Relaxed structures from a DFT study of the gas-phase abstraction Ru(EtCp)2 + CH3 → Ru(cyclo[C(CHCH3)CHCHCHCH])(EtCp) + CH4

They can include metastable forms and fragments. Learned potentials proposed many of the starting structures.

A free molecule (14 C, 17 H and 1 Ru atoms, doublet), relaxed in ωB97X-D3(BJ):
32
pbc="F F F"
Ru 0.377 0.111 -0.927
C 1.67 -1.041 2.444
H 2.683 -1.385 2.181
H 1.6 0.025 2.179
H 1.562 -1.138 3.536
C 0.599 -1.848 1.714
H -0.402 -1.542 2.06
H 0.7 -2.917 1.976
C 0.642 -1.713 0.215
C 1.802 -1.486 -0.6
H 2.818 -1.338 -0.237
C 1.399 -1.488 -1.974
H 2.053 -1.346 -2.833
C -0.012 -1.721 -2.019
H -0.623 -1.788 -2.918
C -0.476 -1.864 -0.672
H -1.505 -2.047 -0.364
C -2.954 1.155 1.118
H -2.701 1.98 1.809
H -2.469 0.247 1.527
H -4.042 1.003 1.162
C -2.488 1.434 -0.274
H -3.186 1.353 -1.112
C -1.112 1.694 -0.573
C -0.527 1.833 -1.887
H -1.08 1.806 -2.825
C 0.876 2.059 -1.741
H 1.585 2.23 -2.551
C 1.187 2.032 -0.344
H 2.173 2.18 0.095
C -0.025 1.79 0.376
H -0.125 1.73 1.459

The reactants' complex (15 C, 21 H and 1 Ru atoms, doublet), relaxed in ωB97X-D3(BJ):
37
pbc="F F F"
Ru 0.247 -0.44 -0.419
C -1.107 -3.082 1.905
H -1.526 -4.079 2.112
H -1.168 -2.498 2.837
H -1.743 -2.584 1.158
C 0.332 -3.185 1.404
H 0.372 -3.832 0.512
H 0.954 -3.68 2.171
C 0.959 -1.861 1.058
C 1.977 -1.648 0.069
H 2.394 -2.416 -0.582
C 2.35 -0.267 0.088
H 3.106 0.203 -0.54
C 1.567 0.385 1.093
H 1.623 1.438 1.364
C 0.712 -0.596 1.69
H -0.002 -0.412 2.491
C -1.696 2.522 0.809
H -1.837 3.57 1.116
H -0.864 2.096 1.391
H -2.61 1.971 1.083
C -1.408 2.423 -0.687
H -0.522 3.028 -0.939
H -2.249 2.86 -1.255
C -1.181 1.018 -1.179
C -0.288 0.627 -2.232
H 0.372 1.299 -2.781
C -0.427 -0.781 -2.45
H 0.112 -1.373 -3.189
C -1.411 -1.27 -1.534
H -1.753 -2.302 -1.452
C -1.874 -0.164 -0.752
H -2.631 -0.21 0.03
C 2.305 3.308 -1.099
H 2.133 4.016 -0.285
H 1.852 2.315 -1.063
H 2.929 3.601 -1.945
